Relaxed surfaces of Rb2Zn2GeCdTe6 (P212121)

Miller indices refer to the conventional cell with roughly a = 13.7 Å, b = 13.7 Å, c = 8.8 Å. A slab's termination, or an adsorbate's site, needn't be the most stable one. Unless it was free, the lattice is the bulk crystal's, which may come from another functional.

A (111) slab (8 Cd, 8 Ge, 16 Rb, 48 Te and 16 Zn atoms), relaxed in r2SCAN with the first 40 atoms held:
96
Lattice="16.3 0 0 -4.7369 15.6406 0 0 0 28.6571" pbc="T T F"
Te 10.036 4.385 12.235
Te 7.605 0.88 12.447
Rb 6.285 4.445 12.536
Te 11.731 0.437 12.714
Te 9.642 8.732 12.654
Te 5.153 7.989 12.809
Rb 8.412 12.394 12.776
Te -1.747 15.404 12.758
Rb 10.826 15.574 12.813
Te 2.387 4.042 12.895
Te 12.31 11.872 12.913
Te 14.406 3.572 12.964
Te 4.661 12.612 12.992
Rb 1.448 7.871 13.103
Te 0.291 11.555 13.267
Te -2.207 8.001 13.394
Zn 11.956 9.348 13.873
Ge -1.869 13.017 13.857
Zn 7.322 8.291 14.187
Zn 2.741 1.848 14.47
Zn 2.5 12.309 14.598
Zn 14.34 5.777 14.715
Cd 9.769 4.543 15.12
Zn 7.375 1.003 15.177
Te 7.526 6.098 15.566
Te 5.055 2.525 15.657
Rb 3.855 6.151 15.784
Te 7.092 10.5 15.797
Te 0.604 1.503 15.857
Te 9.78 13.812 15.93
Te 2.966 10.033 16.019
Rb 13.249 1.674 16.127
Te 0.18 6.1 16.132
Rb 6.105 14.13 16.08
Te 9.544 1.984 16.19
Te 2.434 14.283 16.244
Te 12.199 5.321 16.369
Rb -0.866 9.671 16.384
Te -2.239 13.184 16.449
Te 11.707 9.623 16.556
Te 12.538 2.769 8.782
Te 0.518 13.798 9.14
Rb 8.871 2.676 9.159
Rb 10.678 10.003 9.206
Te -1.865 10.333 9.179
Rb 3.902 6.463 9.325
Te 6.661 10.344 9.26
Te 4.872 14.373 9.284
Zn 2.801 12.685 9.385
Zn 7.063 12.86 9.418
Te 5.114 2.707 9.49
Te 7.981 6.56 9.469
Te 9.447 13.705 9.507
Te 12.116 6.509 9.586
Te 2.323 10.164 9.636
Rb -3.077 13.752 9.643
Te 0.513 2.041 9.844
Cd 12.919 0.464 10.043
Te 0.238 6.208 10.034
Zn 0.053 11.463 10.466
Zn 2.883 2.685 10.608
Cd -1.963 8.012 10.631
Cd 5.275 0.234 10.963
Zn 12.518 4.071 11.007
Zn 7.082 8.44 11.017
Ge 10.026 6.635 11.055
Cd 4.558 10.376 11.242
Ge 0.152 4.056 11.433
Ge 4.839 14.941 11.89
Zn -4.327 14.778 16.877
Cd 9.464 11.291 17.292
Cd 0.738 3.745 17.543
Ge 5.219 9.987 17.505
Cd 0.097 14.032 17.866
Ge 11.752 7.381 17.957
Zn 7.458 6.387 18.164
Zn 2.504 11.641 18.276
Ge 4.927 2.785 18.363
Te 5.228 7.79 18.783
Te 2.983 4.311 19.066
Te 4.926 12.018 19.072
Rb 8.206 0.33 19.33
Te 7.017 3.987 19.296
Rb 1.33 7.729 19.342
Rb 10.888 3.799 19.447
Te 9.639 7.171 19.423
Te 0.288 11.624 19.446
Te 14.714 3.834 19.453
Te 13.757 7.43 19.529
Te 4.611 0.546 19.608
Ge 14.697 1.361 19.646
Zn 9.525 13.747 19.577
Te -4.507 15.188 19.61
Te 12.496 0.131 19.682
Rb 12.836 10.962 19.979
Te 9.176 11.337 20.031

A (101) slab (8 Cd, 8 Ge, 16 Rb, 48 Te and 16 Zn atoms), relaxed in r2SCAN with the first 36 atoms held:
96
Lattice="13.7288 0 0 0 16.3422 0 0 0 30.8754" pbc="T T F"
Zn 8.128 10.206 13.173
Te 5.443 10.287 13.237
Te 4.466 6.013 13.288
Zn 9.624 6.097 13.323
Rb 5.399 14.148 13.4
Te 5.115 1.742 13.482
Te 12.182 5.786 13.552
Ge 2.588 1.275 13.796
Te 11.236 1.264 13.751
Rb 12.332 9.507 13.758
Cd 1.212 13.148 13.945
Te 12.103 13.267 13.956
Cd 12.517 3.402 14.949
Te 1.626 3.363 15.062
Rb 1.465 7.157 15.25
Zn 10.969 15.448 15.173
Te 2.398 15.444 15.265
Te 8.411 15.109 15.359
Te 1.546 10.877 15.517
Rb 8.33 2.487 15.626
Te 9.262 10.542 15.611
Zn 4.104 10.537 15.702
Te 8.491 6.281 15.814
Cd 5.653 6.241 15.927
Te 5.238 12.718 16.919
Cd 8.076 12.838 16.931
Rb 5.468 0.137 17.117
Te 4.372 8.38 17.125
Ge 9.452 8.368 17.079
Te 5.318 3.858 17.323
Te 11.979 7.901 17.393
Rb 12.263 11.838 17.476
Zn 2.76 3.546 17.553
Te 11.331 3.631 17.587
Te 12.307 15.699 17.638
Zn 1.263 15.78 17.702
Te 8.211 9.874 7.076
Rb 10.338 12.585 7.696
Te 8.809 5.697 8.334
Te 8.48 1.521 8.528
Rb 5.801 11.839 9.103
Cd 5.805 1.65 9.156
Zn 6.381 5.834 9.201
Cd 8.406 8.64 9.42
Te 4.97 15.413 9.445
Te 4.557 4.062 9.567
Te 5.432 8.268 9.551
Te 11.945 3.126 9.835
Ge 9.383 3.564 9.768
Rb 11.964 6.971 9.923
Te 11.549 15.146 10.059
Te 12.302 10.982 10.376
Zn 2.735 15.396 10.595
Zn 1.037 10.997 11.057
Zn 12.29 0.971 11.419
Te 1.358 1.08 11.465
Rb 1.388 4.716 11.518
Te 2.6 12.945 11.472
Ge 11.163 13.066 11.542
Te 1.766 8.563 11.581
Te 8.623 12.447 11.675
Rb 8.392 16.248 11.768
Ge 4.374 8.257 11.925
Zn 5.611 3.963 11.986
Te 9.374 8.318 11.981
Te 8.292 3.928 12.203
Te 1.428 5.716 18.672
Te 2.509 1.326 18.894
Zn 12.475 5.68 18.889
Ge 11.239 1.386 18.951
Rb 1.528 9.738 19.107
Te 1.758 13.539 19.2
Te 8.63 1.081 19.294
Ge 4.299 12.92 19.333
Rb 8.252 4.928 19.358
Te 8.222 8.564 19.411
Te 9.464 13.04 19.404
Zn 5.426 8.673 19.457
Zn 7.901 14.989 19.818
Zn 9.599 10.59 20.28
Te 5.437 15.003 20.5
Te 4.685 10.839 20.816
Rb 5.1 2.673 20.953
Te 5.08 6.517 21.04
Ge 2.519 6.08 21.107
Te 12.296 1.375 21.324
Te 11.422 5.581 21.308
Te 11.834 10.572 21.431
Cd 1.542 1.003 21.455
Zn 13.245 3.809 21.674
Cd 12.669 7.993 21.719
Rb 12.665 14.147 21.772
Te 1.616 8.123 22.347
Te 1.945 3.946 22.542
Rb 3.473 13.401 23.18
Te 1.347 16.112 23.799

A (111) slab (8 Cd, 8 Ge, 16 Rb, 48 Te and 16 Zn atoms), relaxed in r2SCAN with the first 32 atoms held:
96
Lattice="16.3 0 0 -4.7369 15.6406 0 0 0 29.2784" pbc="T T F"
Zn 5.094 7.811 12.278
Cd 2.616 4.332 12.451
Ge 14.575 3.172 12.772
Cd 5.255 12.349 12.816
Cd 9.665 6.792 13.083
Ge 5.003 0.386 13.236
Zn -4.103 15.017 13.417
Ge 9.596 11.441 13.606
Te 14.773 0.883 14.051
Te 7.605 13.019 14.263
Rb 11.022 0.943 14.352
Te 14.379 5.23 14.47
Te 11.731 12.575 14.53
Te 9.89 4.487 14.626
Rb 13.149 8.892 14.592
Te 2.99 11.902 14.575
Rb -0.737 12.072 14.63
Te 7.124 0.54 14.712
Te 0.747 8.37 14.73
Te 2.843 0.07 14.781
Te 9.398 9.11 14.808
Rb 6.185 4.369 14.919
Te 5.028 8.053 15.083
Te 2.53 4.499 15.211
Zn 0.393 5.846 15.689
Ge 2.868 9.515 15.673
Zn 12.059 4.789 16.004
Zn 2.741 13.987 16.286
Zn 7.237 8.807 16.415
Zn 2.777 2.275 16.531
Cd 14.506 1.041 16.937
Zn 7.375 13.141 16.994
Te 2.486 2.143 7.863
Rb 10.358 1.118 8.149
Te 6.817 0.941 8.308
Te 9.516 4.59 8.677
Ge 7.543 6.467 8.815
Te 5.073 5.081 8.889
Zn 4.684 2.124 9.131
Te 9.67 10.4 9.332
Zn 1.297 1.407 9.897
Zn 2.548 15.048 10.231
Zn 11.311 5.044 10.427
Zn 11.767 9.566 10.459
Te 3.43 6.44 10.725
Zn 7.853 9.373 10.745
Cd -2.144 13.106 10.777
Rb 8.583 13.568 10.836
Te -4.256 14.811 10.801
Te -2.07 10.395 10.889
Te 5.375 10.168 11.03
Te 0.223 3.554 11.053
Te 4.89 14.639 11.139
Te 12.465 2.842 11.242
Rb -0.699 6.976 11.228
Rb 1.824 10.534 11.258
Te 7.428 6.815 11.512
Rb 8.471 2.708 11.605
Te 12.035 7.21 11.564
Te 0.471 13.971 11.615
Te 4.856 2.569 11.82
Te 12.225 2.544 17.325
Te 11.814 6.928 17.522
Te 5.047 14.591 17.491
Rb 10.821 10.567 17.75
Te 4.984 2.634 17.831
Te 0.614 13.694 17.768
Rb 8.651 2.516 17.917
Rb -3.023 13.934 17.9
Te 0.65 1.77 18.038
Te 7.278 10.794 18.024
Te 9.561 14.115 18.099
Te 7.612 6.75 18.208
Rb 3.867 6.016 18.293
Te 2.585 9.554 18.252
Zn 0.541 11.21 18.335
Te 0.336 6.086 18.4
Te -1.845 10.335 18.376
Cd -2 7.578 18.504
Cd 5.163 0.422 19.52
Ge 0.113 3.756 19.637
Cd 5.048 10.356 19.58
Ge 10.076 6.893 19.692
Zn 12.015 2.836 19.909
Ge 4.752 14.77 20.153
Te 6.214 7.709 20.435
Te 10.065 4.468 20.705
Te 7.511 0.529 21.045
Te 14.272 3.784 21.055
Rb 7.918 12.615 21.082
Te 11.523 0.439 21.158
Rb 15.369 0.404 21.153
Rb 6.35 3.989 21.246
Te 2.236 3.584 21.271
Te 4.378 12.442 21.327
Te 2.954 0.938 21.406

A (011) slab (8 Cd, 8 Ge, 16 Rb, 48 Te and 16 Zn atoms), relaxed in r2SCAN with the first 38 atoms held:
96
Lattice="13.7788 0 0 0 16.3 0 0 0 30.8391" pbc="T T F"
Ge 4.782 5.003 12.186
Ge 2.107 14.575 13.096
Te 4.73 14.773 13.139
Cd 0.934 2.616 13.362
Te 5.791 2.843 13.398
Rb 4.82 11.022 13.433
Te 11.952 2.954 13.455
Te 5.344 7.124 13.559
Te 12.751 7.235 13.615
Rb 11.743 15.579 13.738
Zn 8.022 7.478 13.908
Te 11.686 11.908 13.954
Zn 9.102 12.112 14.131
Zn 11.566 5.094 14.856
Te 8.982 5.341 14.967
Cd 12.845 9.665 15.083
Rb 8.959 1.686 15.286
Te 7.988 9.792 15.274
Te 1.827 9.89 15.351
Te 8.716 14.281 15.488
Rb 2.07 6.185 15.554
Te 1.099 14.379 15.565
Cd 5.956 14.506 15.756
Te 2.093 2.53 15.872
Zn 4.677 2.777 15.983
Zn 2.212 12.059 16.708
Zn 1.133 0.393 16.931
Te 4.797 12.263 16.885
Rb 4.853 8.592 17.101
Te 5.861 0.636 17.224
Te 12.234 0.747 17.28
Te 5.063 4.917 17.384
Te 12.68 5.028 17.441
Rb 11.709 13.149 17.406
Cd 7.823 5.255 17.477
Te 11.619 9.398 17.7
Ge 8.997 9.596 17.743
Ge 11.671 2.868 18.653
Rb 1.583 10.349 7.771
Te 2.046 6.831 8.055
Te 1.295 2.52 8.305
Cd 3.861 3.188 9.026
Te 1.759 13.871 9.044
Zn 4.301 7.267 9.057
Te 4.914 0.618 9.358
Zn 0.981 4.976 9.543
Te 5.056 9.661 9.495
Rb 5.327 13.354 9.533
Zn 2.323 0.287 9.603
Te 5.744 5.131 9.735
Te 12.138 5.499 9.743
Rb 11.896 1.469 9.943
Te 12.401 9.729 10.036
Te 11.392 14.097 10.131
Ge 8.746 14.305 10.124
Cd 7.568 9.765 10.642
Ge 11.65 7.548 11.245
Te 8.987 7.5 11.387
Zn 11.955 11.917 11.399
Rb 8.931 3.891 11.523
Te 1.356 12.594 11.483
Te 8.471 0.179 11.721
Rb 1.886 8.594 11.698
Zn 5.859 0.624 11.803
Te 7.874 12.239 11.834
Te 1.025 0.267 11.869
Te 2.151 4.912 12.05
Te 9.04 2.959 18.789
Zn 12.748 7.246 19.036
Te 7.914 7.604 18.97
Te 0.985 11.932 19.005
Te 1.581 7.692 19.118
Rb 8.775 15.576 19.141
Rb 2.042 3.98 19.316
Te 8.246 11.577 19.356
Zn 5.066 12.254 19.44
Te 2.097 0.371 19.452
Ge 4.761 0.323 19.594
Cd 0.679 14.406 20.197
Ge 1.856 9.866 20.715
Te 4.502 10.074 20.708
Te 5.512 14.442 20.803
Rb 5.006 6.402 20.896
Te 5.248 2.371 21.096
Te 12.633 2.739 21.104
Zn 9.213 7.583 21.236
Zn 7.871 2.895 21.296
Rb 12.216 10.817 21.307
Te 11.945 14.51 21.344
Te 11.803 7.253 21.481
Zn 11.191 0.604 21.782
Cd 10.75 4.683 21.813
Te 8.649 10.3 21.795
Te 8.185 5.351 22.535
Te 8.936 1.04 22.784
Rb 8.472 13.822 23.069

A (010) slab (4 Cd, 4 Ge, 8 Rb, 24 Te and 8 Zn atoms), relaxed in r2SCAN:
48
Lattice="8.787 0 0 0 13.7788 0 0 0 28.2843" pbc="T T F"
Ge 1.184 2.067 7.726
Te 0.99 4.66 8.146
Te 5.616 5.039 8.149
Te 7.648 1.068 8.917
Zn 5.522 2.612 8.906
Te 8.386 8.388 9.008
Te 2.394 8.573 8.967
Te 3.381 1.106 9.293
Rb 5.506 11.847 9.337
Cd 3.227 5.808 9.363
Zn 7.785 5.758 9.453
Rb 1.064 11.946 9.459
Cd 7.788 0.898 11.773
Zn 3.234 1.031 11.95
Te 7.665 5.739 12.16
Te 3.341 5.834 12.244
Rb 5.543 8.845 12.209
Te 7.629 11.933 12.292
Rb 1.053 8.929 12.387
Te 3.309 12.14 12.47
Te 1.163 2.078 13.07
Te 5.45 2.088 13.054
Ge 5.49 4.707 13.27
Zn 1.129 4.67 13.411
Zn 7.658 11.559 14.873
Ge 3.297 11.597 15.015
Te 3.337 8.978 15.23
Te 7.624 8.967 15.214
Te 5.478 5.251 15.814
Rb 7.734 2.039 15.897
Te 1.158 5.043 15.992
Te 5.446 12.723 16.04
Rb 3.244 1.955 16.075
Te 1.122 12.629 16.124
Zn 5.553 7.92 16.335
Cd 0.999 7.788 16.512
Rb 7.723 5.056 18.825
Zn 1.002 12.647 18.831
Rb 3.281 4.958 18.947
Cd 5.56 12.698 18.921
Te 5.406 7.995 18.991
Te 0.401 1.499 19.276
Te 6.393 1.683 19.317
Te 1.139 7.957 19.367
Zn 3.265 9.501 19.379
Te 7.797 11.55 20.139
Te 3.171 11.928 20.135
Ge 7.603 8.956 20.558
